Relaxed structures: Pbcn V2C(111) on F-43m HoAuSn(100)

2 cells of V2C(111) on 4 of HoAuSn(100), with [10-1] along [001]; the film is strained by +2.0% and −3.3% in the plane and +0.9% along its normal. The learned potential PET-MAD placed the film on the substrate, for up to three pairs of terminations. DFT then relaxed up to 6 Å on each side of the interface, with the rest of the substrate held and the rest of the film rigid, and the same atoms of each slab alone.

The interface (28 Au, 32 C, 28 Ho, 28 Sn and 64 V atoms), relaxed in r2SCAN+rVV10:
180
Lattice="4.6936 4.6936 0 -9.3873 9.3873 0 0 0 48" pbc="T T F"
Au -2.347 4.69 6.919
Au -7.04 9.383 6.919
Sn 2.344 2.43 8.105
Sn 2.342 6.96 8.108
Sn -2.349 7.124 8.105
Sn -2.352 11.653 8.108
Ho 0.207 4.697 8.205
Ho 4.479 4.699 8.198
Ho -4.487 9.391 8.205
Ho -0.215 9.392 8.198
Au -0.002 2.348 9.854
Au -4.695 7.042 9.854
Au -0.001 7.046 9.855
Au -4.695 11.739 9.855
Ho -2.347 2.35 11.529
Ho 2.346 2.345 11.527
Sn 0.012 4.694 11.537
Sn 4.682 4.694 11.536
Ho -7.041 7.043 11.529
Ho -2.347 7.038 11.527
Sn -4.682 9.388 11.537
Sn -0.012 9.388 11.536
Au -2.347 4.694 13.209
Au 2.347 4.694 13.209
Au -7.04 9.387 13.209
Au -2.347 9.387 13.209
Ho 0 0 14.869
Sn -2.347 2.347 14.869
Sn 2.347 2.347 14.869
Ho -4.694 4.694 14.869
Ho 0 4.694 14.869
Sn -7.04 7.04 14.869
Sn -2.347 7.04 14.869
Ho -4.694 9.387 14.869
Au 0 2.347 16.528
Au -4.694 7.04 16.528
Au 0 7.04 16.528
Au -4.694 11.734 16.528
Sn 0 0 18.188
Ho -2.347 2.347 18.188
Ho 2.347 2.347 18.188
Sn -4.694 4.694 18.188
Sn 0 4.694 18.188
Ho -7.04 7.04 18.188
Ho -2.347 7.04 18.188
Sn -4.694 9.387 18.188
Au -2.347 4.694 19.847
Au 2.347 4.694 19.847
Au -7.04 9.387 19.847
Au -2.347 9.387 19.847
Ho 0 0 21.507
Sn -2.347 2.347 21.507
Sn 2.347 2.347 21.507
Ho -4.694 4.694 21.507
Ho 0 4.694 21.507
Sn -7.04 7.04 21.507
Sn -2.347 7.04 21.507
Ho -4.694 9.387 21.507
Au 0 2.347 23.166
Au -4.694 7.04 23.166
Au 0 7.04 23.166
Au -4.694 11.734 23.166
Ho 2.353 2.357 24.81
Sn 0.047 4.699 24.809
Sn -4.75 9.376 24.835
Sn 0.002 9.381 24.797
Ho -2.327 2.351 24.868
Ho -2.347 7.03 24.864
Sn -9.362 9.396 24.855
Ho -2.37 11.72 24.851
Au -2.322 4.7 26.489
Au 2.496 4.746 26.497
Au -7.124 9.321 26.521
Au -2.432 9.368 26.458
Sn -7.024 11.734 27.9
Ho -0.091 9.226 27.99
Ho 0.109 4.879 28.051
Ho -4.699 9.594 28.218
Sn -7.052 7.063 28.279
Sn -2.347 2.441 28.437
Sn -2.212 6.939 28.356
Ho -4.787 13.825 28.847
Au 0.268 2.506 29.491
Au -4.602 7.012 29.534
V -6.285 11.299 30.428
V -3.668 4.519 30.538
V 0.161 6.777 30.495
V -6.726 8.896 30.586
V -3.826 11.471 30.932
V -1.34 4.565 31.091
V 2.888 6.416 31.198
C -8.543 8.775 31.244
C -1.535 6.527 31.382
V -4.08 8.753 31.408
C -2.601 9.941 31.362
C -0.297 2.885 31.511
V 1.212 4.195 31.7
V -5.87 6.498 31.722
V 0.869 1.334 31.998
V -1.414 8.463 31.96
C 1.196 6.179 32.128
C 2.392 2.61 32.151
C -4.605 5.032 32.211
V 3.861 3.958 32.335
C -5.845 8.486 32.269
V -3.149 6.387 32.463
V -3.388 3.461 32.702
V -5.749 10.49 32.716
V -0.472 6.007 33.15
V -7.606 8.294 33.115
V -3.069 10.334 33.441
V -0.71 3.313 33.474
V 2.19 5.786 33.868
V -4.893 8.126 33.963
V 2.002 2.929 34.097
V -5.018 5.253 34.151
C 3.428 4.261 34.339
C -2.426 3.075 34.389
C -3.61 6.611 34.397
C -4.781 10.125 34.401
V 0.245 0.822 34.53
V -2.096 7.872 34.564
V -2.414 5.071 34.943
V -4.788 12.115 34.932
C 0.282 2.807 35.115
C -0.893 6.337 35.098
C -7.948 8.67 35.084
C -2.077 9.851 35.111
V 0.54 7.665 35.368
V -6.526 10.008 35.362
V 0.362 4.812 35.553
V -6.699 7.142 35.561
V -1.457 2.624 36.052
V -3.804 9.664 36.052
V 3.012 4.604 36.338
V -4.029 6.951 36.338
V 1.212 2.42 36.831
V -1.135 9.46 36.831
V -1.311 6.598 37.036
V -8.352 8.945 37.036
C 1.282 4.418 37.272
C -5.758 6.764 37.272
C 0.103 7.927 37.32
C -6.937 10.274 37.32
V -3.086 4.491 37.505
V -5.432 11.531 37.505
V 1.319 6.394 37.854
V -5.721 8.741 37.854
C -1.848 2.961 37.97
C 4 4.136 37.993
C -3.041 6.483 37.993
C -4.195 10.002 37.97
V -0.43 4.303 38.263
V -2.777 11.344 38.263
V -0.625 1.427 38.459
V -2.972 8.467 38.459
V 2.265 3.975 38.935
V -4.776 6.322 38.935
V -0.315 8.175 39.333
V -7.356 10.522 39.333
V -2.112 6.12 39.708
V -4.459 13.161 39.708
V -2.257 3.205 39.899
V -4.604 10.246 39.899
C 0.324 1.035 40.274
C -0.926 4.601 40.305
C -2.022 8.076 40.274
C -3.273 11.641 40.305
V 0.61 5.823 40.414
V -6.43 8.17 40.414
V 0.377 3.069 40.476
V -1.97 10.11 40.476
V 3.212 5.668 40.855
C 0.836 7.759 40.939
V -3.828 8.014 40.855
C -6.205 10.105 40.939
C 1.8 4.306 41.047
V -3.965 5.111 41.011
C -5.241 6.653 41.047
V -6.312 12.152 41.011

The slab of F-43m HoAuSn(100) alone (28 Au, 28 Ho and 28 Sn atoms), relaxed in r2SCAN+rVV10:
84
Lattice="4.6936 4.6936 0 -9.3873 9.3873 0 0 0 35.84" pbc="T T F"
Au -2.347 4.69 6.648
Au -7.04 9.383 6.648
Sn 2.344 2.43 7.834
Sn 2.342 6.96 7.836
Sn -2.349 7.124 7.834
Sn -2.352 11.653 7.836
Ho 0.207 4.697 7.934
Ho 4.479 4.699 7.927
Ho -4.487 9.391 7.934
Ho -0.215 9.392 7.927
Au -0.002 2.348 9.583
Au -4.695 7.042 9.583
Au -0.001 7.046 9.584
Au -4.695 11.739 9.584
Ho -2.347 2.35 11.258
Ho 2.346 2.345 11.256
Sn 0.012 4.694 11.265
Sn 4.682 4.694 11.265
Ho -7.041 7.043 11.258
Ho -2.347 7.038 11.256
Sn -4.682 9.388 11.265
Sn -0.012 9.388 11.265
Au -2.347 4.694 12.938
Au 2.347 4.694 12.938
Au -7.04 9.387 12.938
Au -2.347 9.387 12.938
Ho 0 0 14.598
Sn -2.347 2.347 14.598
Sn 2.347 2.347 14.598
Ho -4.694 4.694 14.598
Ho 0 4.694 14.598
Sn -7.04 7.04 14.598
Sn -2.347 7.04 14.598
Ho -4.694 9.387 14.598
Au 0 2.347 16.257
Au -4.694 7.04 16.257
Au 0 7.04 16.257
Au -4.694 11.734 16.257
Sn 0 0 17.916
Ho -2.347 2.347 17.916
Ho 2.347 2.347 17.916
Sn -4.694 4.694 17.916
Sn 0 4.694 17.916
Ho -7.04 7.04 17.916
Ho -2.347 7.04 17.916
Sn -4.694 9.387 17.916
Au -2.347 4.694 19.576
Au 2.347 4.694 19.576
Au -7.04 9.387 19.576
Au -2.347 9.387 19.576
Ho 0 0 21.235
Sn -2.347 2.347 21.235
Sn 2.347 2.347 21.235
Ho -4.694 4.694 21.235
Ho 0 4.694 21.235
Sn -7.04 7.04 21.235
Sn -2.347 7.04 21.235
Ho -4.694 9.387 21.235
Au 0 2.347 22.895
Au -4.694 7.04 22.895
Au 0 7.04 22.895
Au -4.694 11.734 22.895
Sn 0 4.702 24.542
Sn -4.694 9.395 24.542
Sn 0 9.379 24.542
Sn -4.694 14.073 24.542
Ho -2.342 2.346 24.553
Ho 2.342 2.347 24.553
Ho -7.036 7.04 24.553
Ho -2.352 7.04 24.553
Au -2.347 4.694 26.183
Au 2.347 4.693 26.183
Au -7.04 9.387 26.183
Au -2.347 9.387 26.183
Ho 0 4.91 27.822
Ho 0 9.17 27.822
Ho -4.693 9.604 27.822
Ho -4.693 13.864 27.822
Sn -2.24 7.04 27.933
Sn 2.24 7.04 27.932
Sn -6.934 11.734 27.933
Sn -2.454 11.734 27.932
Au 0 2.346 29.001
Au -4.694 7.04 29.001

The strained slab of Pbcn V2C(111) alone (32 C and 64 V atoms), relaxed in r2SCAN+rVV10:
96
Lattice="4.6936 4.6936 0 -9.3873 9.3873 0 0 0 24" pbc="T T F"
V -3.775 4.404 6.724
V -6.122 11.444 6.724
V 0.272 6.64 6.872
V -6.768 8.986 6.872
V -1.49 4.465 7.402
V -3.837 11.505 7.402
C -0.255 2.901 7.528
C -1.525 6.498 7.499
C -8.565 8.845 7.499
C -2.602 9.941 7.528
V 2.926 6.384 7.563
V -4.115 8.731 7.563
V 1.151 4.185 8.001
V -5.89 6.531 8.001
V 0.906 1.399 8.174
V -1.441 8.439 8.174
C 2.417 2.671 8.375
C -4.624 5.018 8.375
C 1.218 6.168 8.473
C -5.822 8.515 8.473
V 3.871 4.016 8.623
V -3.169 6.363 8.623
V -3.377 3.469 8.937
V -5.724 10.509 8.937
V -0.515 6.007 9.383
V -7.555 8.354 9.383
V -0.707 3.289 9.668
V -3.054 10.329 9.668
V 2.182 5.79 10.162
V -4.858 8.137 10.162
V 2.012 2.909 10.331
V -5.029 5.256 10.331
C -2.42 3.088 10.628
C 3.431 4.257 10.594
C -3.61 6.604 10.594
C -4.766 10.129 10.628
V 0.256 0.824 10.776
V -2.09 7.865 10.776
V -2.418 5.073 11.157
V -4.765 12.114 11.157
C 0.281 2.806 11.335
C -0.893 6.329 11.328
C -7.934 8.676 11.328
C -2.065 9.847 11.335
V 0.534 7.666 11.598
V -6.507 10.013 11.598
V 0.36 4.796 11.779
V -6.681 7.143 11.779
V -1.451 2.619 12.279
V -3.798 9.66 12.279
V 3.017 4.6 12.565
V -4.023 6.946 12.565
V 1.217 2.415 13.058
V -1.13 9.456 13.058
V -1.306 6.594 13.263
V -8.346 8.941 13.263
C 1.287 4.413 13.499
C -5.753 6.76 13.499
C 0.109 7.923 13.547
C -6.932 10.269 13.547
V -3.08 4.486 13.732
V -5.427 11.527 13.732
V 1.324 6.39 14.081
V -5.716 8.737 14.081
C -1.843 2.957 14.197
C 4.005 4.132 14.22
C -3.035 6.479 14.22
C -4.19 9.997 14.197
V -0.425 4.299 14.49
V -2.771 11.339 14.49
V -0.619 1.422 14.686
V -2.966 8.463 14.686
V 2.27 3.971 15.162
V -4.77 6.317 15.162
V -0.31 8.17 15.56
V -7.35 10.517 15.56
V -2.107 6.116 15.935
V -4.454 13.156 15.935
V -2.252 3.201 16.126
V -4.599 10.241 16.126
C 0.33 1.031 16.501
C -0.921 4.596 16.532
C -2.017 8.071 16.501
C -3.268 11.637 16.532
V 0.616 5.819 16.641
V -6.425 8.165 16.641
V 0.382 3.064 16.703
V -1.965 10.105 16.703
V 3.218 5.663 17.082
V -3.823 8.01 17.082
V -3.96 5.107 17.238
C 0.841 7.754 17.166
C -6.199 10.101 17.166
V -6.307 12.147 17.238
C 1.805 4.301 17.273
C -5.235 6.648 17.273

The interface (28 Au, 32 C, 28 Ho, 28 Sn and 64 V atoms), relaxed in r2SCAN+rVV10:
180
Lattice="4.6936 4.6936 0 -9.3873 9.3873 0 0 0 48" pbc="T T F"
Au -2.347 4.69 6.788
Au -7.04 9.383 6.788
Sn 2.344 2.43 7.974
Sn 2.342 6.96 7.976
Sn -2.349 7.124 7.974
Sn -2.352 11.653 7.976
Ho 0.207 4.697 8.074
Ho 4.479 4.699 8.067
Ho -4.487 9.391 8.074
Ho -0.215 9.392 8.067
Au -0.002 2.348 9.723
Au -4.695 7.042 9.723
Au -0.001 7.046 9.723
Au -4.695 11.739 9.723
Ho -2.347 2.35 11.397
Ho 2.346 2.345 11.396
Sn 0.012 4.694 11.405
Sn 4.682 4.694 11.405
Ho -7.041 7.043 11.397
Ho -2.347 7.038 11.396
Sn -4.682 9.388 11.405
Sn -0.012 9.388 11.405
Au -2.347 4.694 13.078
Au 2.347 4.694 13.078
Au -7.04 9.387 13.078
Au -2.347 9.387 13.078
Ho 0 0 14.737
Sn -2.347 2.347 14.737
Sn 2.347 2.347 14.737
Ho -4.694 4.694 14.737
Ho 0 4.694 14.737
Sn -7.04 7.04 14.737
Sn -2.347 7.04 14.737
Ho -4.694 9.387 14.737
Au 0 2.347 16.397
Au -4.694 7.04 16.397
Au 0 7.04 16.397
Au -4.694 11.734 16.397
Sn 0 0 18.056
Ho -2.347 2.347 18.056
Ho 2.347 2.347 18.056
Sn -4.694 4.694 18.056
Sn 0 4.694 18.056
Ho -7.04 7.04 18.056
Ho -2.347 7.04 18.056
Sn -4.694 9.387 18.056
Au -2.347 4.694 19.716
Au 2.347 4.694 19.716
Au -7.04 9.387 19.716
Au -2.347 9.387 19.716
Ho 0 0 21.375
Sn -2.347 2.347 21.375
Sn 2.347 2.347 21.375
Ho -4.694 4.694 21.375
Ho 0 4.694 21.375
Sn -7.04 7.04 21.375
Sn -2.347 7.04 21.375
Ho -4.694 9.387 21.375
Au 0 2.347 23.035
Au -4.694 7.04 23.035
Au 0 7.04 23.035
Au -4.694 11.734 23.035
Sn -4.703 4.714 24.691
Sn -0.031 4.679 24.651
Ho 2.328 7.042 24.697
Ho -7.041 7.069 24.726
Ho -2.344 7.069 24.7
Sn -9.375 9.387 24.714
Sn -4.688 9.394 24.724
Ho -7.033 11.705 24.708
Au -2.427 4.712 26.316
Au 2.34 4.684 26.267
Au -2.288 9.416 26.349
Au -7.057 9.4 26.439
Ho -0.009 4.877 27.867
Sn -2.269 7.036 28.035
Sn 2.145 7.078 27.987
Ho -4.602 9.613 28.032
Ho 4.544 4.562 28.105
Sn -6.946 11.706 28.148
Sn -7.122 7.14 28.163
Ho -0.051 9.324 28.198
Au -0.038 2.428 29.058
Au -4.633 7.178 29.308
V -0.28 6.871 30.097
V -7.244 9.385 30.111
V -4.414 11.764 30.482
V -2.034 4.795 30.571
C -9.08 9.146 30.693
V 2.446 6.658 30.777
C -3.116 10.276 30.767
C -0.787 3.251 30.957
C -1.994 6.756 30.953
V -4.553 9.068 31.147
V 0.707 4.484 31.246
V -6.387 6.847 31.184
V -1.908 8.779 31.363
C -5.079 5.345 31.485
V 0.416 1.708 31.572
C 1.936 2.994 31.63
C 0.742 6.502 31.698
C -6.407 8.864 31.741
V 3.353 4.327 31.873
V -3.683 6.678 31.929
V 0.79 8.529 32.136
V -6.278 10.902 32.204
V -8.159 8.643 32.577
V -0.963 6.292 32.66
V -1.239 3.667 32.946
V -3.595 10.69 32.906
V 1.683 6.143 33.397
V -5.455 8.45 33.43
V 1.469 3.319 33.644
V -5.584 5.612 33.576
C -2.966 3.444 33.858
C 2.92 4.62 33.856
C -4.161 6.948 33.866
C -5.309 10.467 33.887
V -0.266 1.18 34.039
V -2.634 8.213 33.982
V -2.969 5.424 34.431
V -5.312 12.462 34.437
C -0.267 3.166 34.598
C -1.446 6.695 34.586
C -8.466 9.016 34.571
C -2.605 10.185 34.572
V -0.001 8.024 34.829
V -7.053 10.369 34.831
V -7.239 7.477 35.044
V -0.186 5.163 35.052
V -1.992 2.966 35.53
V -4.324 9.99 35.525
V 2.479 4.96 35.837
V -4.561 7.307 35.837
V 0.678 2.796 36.302
V -1.669 9.837 36.302
V -1.844 6.966 36.526
V -8.884 9.312 36.526
C 0.747 4.777 36.771
C -6.294 7.124 36.771
C -0.421 8.3 36.77
C -7.462 10.647 36.77
V -3.601 4.862 36.953
V -5.948 11.902 36.953
V 0.777 6.76 37.339
V -6.263 9.107 37.339
C -2.394 3.323 37.488
C 3.466 4.496 37.489
C -3.575 6.843 37.489
C -4.741 10.364 37.488
V -0.965 4.644 37.767
V -3.311 11.685 37.767
V -1.15 1.79 37.934
V -3.497 8.83 37.934
V 1.737 4.333 38.443
V -5.304 6.68 38.443
V 1.554 1.589 38.714
V -0.793 8.63 38.714
V -2.643 6.457 39.217
V -4.99 13.497 39.217
V -2.832 3.568 39.433
V -5.179 10.608 39.433
C -0.195 1.443 39.61
C -2.542 8.484 39.61
C -1.463 4.933 39.807
C -3.81 11.973 39.807
V 0.059 6.19 39.898
V -6.981 8.537 39.898
V -0.151 3.441 40.064
V -2.498 10.482 40.064
C 1.285 4.725 40.536
V 2.731 6.009 40.46
C -5.756 7.072 40.536
V -4.309 8.355 40.46
V 2.55 3.194 40.633
V -4.491 5.541 40.633
C 0.208 8.166 40.551
C -6.832 10.513 40.551
V 0.776 1.059 41.18
V -1.57 8.1 41.18

The strained slab of Pbcn V2C(111) alone (32 C and 64 V atoms), relaxed in r2SCAN+rVV10:
96
Lattice="4.6936 4.6936 0 -9.3873 9.3873 0 0 0 24" pbc="T T F"
V -0.257 6.97 6.507
V -7.298 9.316 6.507
V -2.036 4.794 7.025
V -4.382 11.834 7.025
C -0.779 3.255 7.129
C -2.045 6.856 7.108
C -9.085 9.203 7.108
C -3.126 10.296 7.129
V 2.451 6.668 7.239
V -4.589 9.015 7.239
V 0.675 4.505 7.527
V -6.365 6.852 7.527
V 0.41 1.767 7.811
V -1.937 8.808 7.811
C 1.948 3.031 7.852
C -5.093 5.378 7.852
C 0.694 6.511 8.051
C -6.346 8.857 8.051
V 3.332 4.381 8.224
V -3.708 6.728 8.224
V 0.769 8.554 8.467
V -6.272 10.9 8.467
V -1.048 6.325 8.95
V -8.088 8.672 8.95
V -1.255 3.642 9.234
V -3.602 10.682 9.234
V 1.629 6.141 9.732
V -5.411 8.488 9.732
V 1.45 3.305 9.924
V -5.59 5.652 9.924
C -2.973 3.45 10.187
C 2.889 4.629 10.179
C -4.151 6.976 10.179
C -5.32 10.49 10.187
V -0.277 1.185 10.338
V -2.624 8.226 10.338
V -2.978 5.431 10.741
V -5.325 12.472 10.741
C -0.273 3.164 10.9
C -1.448 6.688 10.903
C -8.488 9.035 10.903
C -2.62 10.205 10.9
V -0.015 8.031 11.142
V -7.056 10.378 11.142
V -0.207 5.151 11.357
V -7.247 7.498 11.357
V -1.995 2.964 11.843
V -4.342 10.005 11.843
V 2.466 4.966 12.151
V -4.574 7.313 12.151
V 0.665 2.802 12.616
V -1.682 9.843 12.616
V -1.857 6.972 12.84
V -8.897 9.319 12.84
C 0.734 4.784 13.085
C -6.307 7.13 13.085
C -0.434 8.306 13.084
C -7.475 10.653 13.084
V -3.614 4.868 13.267
V -5.96 11.909 13.267
V 0.764 6.767 13.652
V -6.276 9.114 13.652
C -2.407 3.329 13.802
C 3.453 4.502 13.803
C -3.587 6.849 13.803
C -4.754 10.37 13.802
V -0.977 4.651 14.081
V -3.324 11.691 14.081
V -1.163 1.796 14.248
V -3.51 8.836 14.248
V 1.724 4.34 14.757
V -5.316 6.687 14.757
V 1.541 1.596 15.028
V -0.806 8.636 15.028
V -2.656 6.463 15.531
V -5.003 13.504 15.531
V -2.845 3.574 15.747
V -5.192 10.615 15.747
C -0.208 1.45 15.923
C -2.555 8.49 15.923
C -1.476 4.939 16.121
C -3.823 11.979 16.121
V 0.046 6.197 16.212
V -6.994 8.543 16.212
V -0.164 3.448 16.378
V -2.511 10.488 16.378
C 1.272 4.731 16.85
V 2.718 6.015 16.774
C -5.769 7.078 16.85
V -4.322 8.362 16.774
V 2.537 3.2 16.947
V -4.504 5.547 16.947
C 0.195 8.173 16.865
C -6.845 10.52 16.865
V 0.763 1.066 17.494
V -1.583 8.106 17.494

The interface (28 Au, 32 C, 28 Ho, 28 Sn and 64 V atoms), relaxed in r2SCAN+rVV10:
180
Lattice="4.6936 4.6936 0 -9.3873 9.3873 0 0 0 48" pbc="T T F"
Au -2.347 4.69 6.794
Au -7.04 9.383 6.794
Sn 2.344 2.43 7.98
Sn 2.342 6.96 7.983
Sn -2.349 7.124 7.98
Sn -2.352 11.653 7.983
Ho 0.207 4.697 8.08
Ho 4.479 4.699 8.073
Ho -4.487 9.391 8.08
Ho -0.215 9.392 8.073
Au -0.002 2.348 9.729
Au -4.695 7.042 9.729
Au -0.001 7.046 9.73
Au -4.695 11.739 9.73
Ho -2.347 2.35 11.404
Ho 2.346 2.345 11.403
Sn 0.012 4.694 11.412
Sn 4.682 4.694 11.412
Ho -7.041 7.043 11.404
Ho -2.347 7.038 11.403
Sn -4.682 9.388 11.412
Sn -0.012 9.388 11.412
Au -2.347 4.694 13.084
Au 2.347 4.694 13.084
Au -7.04 9.387 13.084
Au -2.347 9.387 13.084
Ho 0 0 14.744
Sn -2.347 2.347 14.744
Sn 2.347 2.347 14.744
Ho -4.694 4.694 14.744
Ho 0 4.694 14.744
Sn -7.04 7.04 14.744
Sn -2.347 7.04 14.744
Ho -4.694 9.387 14.744
Au 0 2.347 16.403
Au -4.694 7.04 16.403
Au 0 7.04 16.403
Au -4.694 11.734 16.403
Sn 0 0 18.063
Ho -2.347 2.347 18.063
Ho 2.347 2.347 18.063
Sn -4.694 4.694 18.063
Sn 0 4.694 18.063
Ho -7.04 7.04 18.063
Ho -2.347 7.04 18.063
Sn -4.694 9.387 18.063
Au -2.347 4.694 19.722
Au 2.347 4.694 19.722
Au -7.04 9.387 19.722
Au -2.347 9.387 19.722
Ho 0 0 21.382
Sn -2.347 2.347 21.382
Sn 2.347 2.347 21.382
Ho -4.694 4.694 21.382
Ho 0 4.694 21.382
Sn -7.04 7.04 21.382
Sn -2.347 7.04 21.382
Ho -4.694 9.387 21.382
Au 0 2.347 23.041
Au -4.694 7.04 23.041
Au 0 7.04 23.041
Au -4.694 11.734 23.041
Sn -4.67 4.693 24.716
Sn -0.04 4.671 24.733
Ho -7.013 7.05 24.702
Ho -2.336 7.038 24.66
Ho 2.316 7.004 24.74
Sn -9.374 9.387 24.702
Sn -4.633 9.397 24.681
Ho 2.356 2.36 24.751
Au -2.418 4.67 26.346
Au -2.204 9.415 26.338
Au 2.284 4.665 26.428
Au -6.955 9.388 26.359
Sn -2.431 7.041 27.75
Ho -4.648 13.813 27.921
Ho -4.561 9.577 27.958
Sn -6.917 6.981 28.078
Sn 2.218 7.147 28.11
Ho -0.101 5.024 28.169
Sn -6.932 11.665 28.194
Ho -0.191 9.117 28.903
Au -0.08 2.327 29.175
Au -4.494 7.187 29.421
V -4.512 11.488 30.348
V -1.869 7.047 30.407
C -0.561 5.534 30.54
V -1.983 4.155 30.647
C -7.692 8.023 30.553
C -1.88 9.037 30.607
V -8.914 9.501 30.834
V 0.943 6.781 30.867
V -6.155 9.183 30.969
C 0.621 2.138 31.109
V -1.898 11.059 31.134
C -3.807 4.1 31.275
V 0.638 4.101 31.271
C 2.199 5.269 31.353
C -5.014 7.583 31.439
C -6.024 11.134 31.45
V -3.535 8.97 31.61
V -1.213 1.983 31.757
V -3.759 6.036 31.91
V 3.33 3.695 31.973
V -0.766 8.614 32.287
V -7.64 11.002 32.501
V -1.014 5.928 32.659
V -8.044 8.27 32.728
V -2.832 3.713 33.105
V -5.07 10.769 33.211
V 1.673 5.56 33.392
V -5.348 7.921 33.388
C -2.735 5.703 33.584
C -3.876 9.211 33.604
C -1.576 2.219 33.665
C -5.059 12.752 33.664
V -0.041 3.485 33.823
V -2.359 10.492 33.765
V -0.369 0.672 34.169
V -2.703 7.701 34.155
C -1.177 8.955 34.301
C 1.149 1.937 34.379
C -0.051 5.461 34.357
C -7.058 7.779 34.369
V 2.6 3.268 34.621
V -4.449 5.603 34.591
V 0.044 7.44 34.815
V -6.985 9.775 34.837
V -1.77 5.241 35.296
V -4.074 12.265 35.327
V -1.988 2.574 35.595
V -4.324 9.607 35.579
V 0.916 5.072 36.079
V -6.125 7.419 36.079
V 0.743 2.213 36.279
V -1.604 9.253 36.279
C 2.167 3.537 36.541
C -4.873 5.884 36.541
C 0.986 7.052 36.546
C -6.054 9.398 36.546
V 3.683 4.785 36.725
V -3.358 7.131 36.725
V -3.673 4.342 37.105
V -6.02 11.382 37.105
C -0.992 2.08 37.235
C -3.339 9.121 37.235
C -2.153 5.598 37.274
C -4.5 12.638 37.274
V -0.725 6.921 37.554
V -7.765 9.268 37.554
V -0.913 4.063 37.707
V -3.26 11.104 37.707
V 1.99 6.61 38.216
V -5.05 8.957 38.216
V 1.809 3.815 38.499
V -5.231 6.161 38.499
V -0.01 1.715 38.918
V -2.357 8.756 38.918
V -2.579 5.824 39.242
V -4.926 12.864 39.242
C 0.066 3.702 39.385
C -2.281 10.743 39.385
C -1.162 7.18 39.525
C -8.202 9.527 39.525
V 0.361 8.449 39.738
V -6.679 10.796 39.738
V 0.127 5.67 39.816
V -6.914 8.017 39.816
C 2.807 3.362 40.34
V -1.65 3.464 40.299
C -4.233 5.709 40.34
C 1.539 6.943 40.336
C -5.502 9.29 40.336
V -3.997 10.505 40.299
V 2.765 5.388 40.45
V -4.275 7.735 40.45
V 1.013 3.219 40.997
V -1.334 10.26 40.997
V 0.397 0.884 41.16
V -1.95 7.925 41.16

The strained slab of Pbcn V2C(111) alone (32 C and 64 V atoms), relaxed in r2SCAN+rVV10:
96
Lattice="4.6936 4.6936 0 -9.3873 9.3873 0 0 0 24" pbc="T T F"
C -0.486 5.532 6.702
V -1.763 7.066 6.721
C -7.526 7.879 6.702
V -8.804 9.413 6.721
C 0.456 2.03 6.84
C -1.891 9.071 6.84
V -1.933 4.209 6.931
V -4.279 11.25 6.931
V 0.943 6.772 7.252
V -6.097 9.119 7.252
V 0.68 4.004 7.358
C 2.225 5.23 7.439
C -4.815 7.576 7.439
V -1.667 11.045 7.358
C -3.726 4.1 7.502
C -6.072 11.141 7.502
V -1.151 1.94 7.83
V -3.498 8.981 7.83
V 3.385 3.704 8.059
V -3.655 6.05 8.059
V 1.615 1.644 8.4
V -0.732 8.685 8.4
V -0.994 5.885 8.806
V -8.035 8.231 8.805
V -2.782 3.693 9.333
V -5.129 10.733 9.333
V 1.708 5.527 9.496
V -5.332 7.874 9.496
C -1.54 2.177 9.782
C -2.705 5.707 9.773
C -3.887 9.218 9.782
C -5.051 12.748 9.773
V -0.009 3.451 9.895
V -2.356 10.492 9.895
V -0.34 0.663 10.288
V -2.687 7.704 10.288
C 1.188 1.908 10.427
C -1.159 8.949 10.426
C -0.006 5.422 10.484
C -7.046 7.769 10.484
V 2.604 3.249 10.717
V -4.437 5.596 10.717
V 0.066 7.407 10.929
V -6.975 9.754 10.929
V -1.722 5.217 11.434
V -4.068 12.258 11.434
V -1.966 2.546 11.717
V -4.313 9.586 11.717
V 0.935 5.048 12.195
V -6.105 7.395 12.195
V 0.762 2.189 12.395
V -1.585 9.229 12.395
C 2.187 3.514 12.657
C -4.854 5.86 12.657
C 1.006 7.028 12.662
C -6.034 9.375 12.662
V 3.702 4.761 12.841
V -3.338 7.108 12.841
V -3.653 4.318 13.22
V -6 11.359 13.22
C -0.973 2.057 13.351
C -2.133 5.574 13.39
C -3.319 9.097 13.351
C -4.48 12.614 13.39
V -0.705 6.897 13.67
V -7.745 9.244 13.67
V -0.893 4.04 13.823
V -3.24 11.08 13.823
V 2.01 6.586 14.332
V -5.031 8.933 14.332
V 1.829 3.791 14.615
V -5.212 6.138 14.615
V 0.01 1.692 15.034
V -2.337 8.732 15.034
V -2.559 5.8 15.358
V -4.906 12.841 15.358
C 0.086 3.679 15.501
C -2.261 10.719 15.501
C -1.142 7.157 15.641
C -8.183 9.503 15.641
V 0.146 5.647 15.932
V -6.894 7.993 15.932
V 0.381 8.425 15.853
V -6.66 10.772 15.853
V -1.631 3.441 16.415
V -3.978 10.481 16.415
C 2.827 3.339 16.456
C -4.214 5.686 16.456
C 1.559 6.919 16.452
C -5.482 9.266 16.452
V 2.785 5.364 16.566
V -4.256 7.711 16.566
V 1.032 3.196 17.113
V -1.314 10.236 17.113
V 0.417 0.861 17.276
V -1.93 7.901 17.276
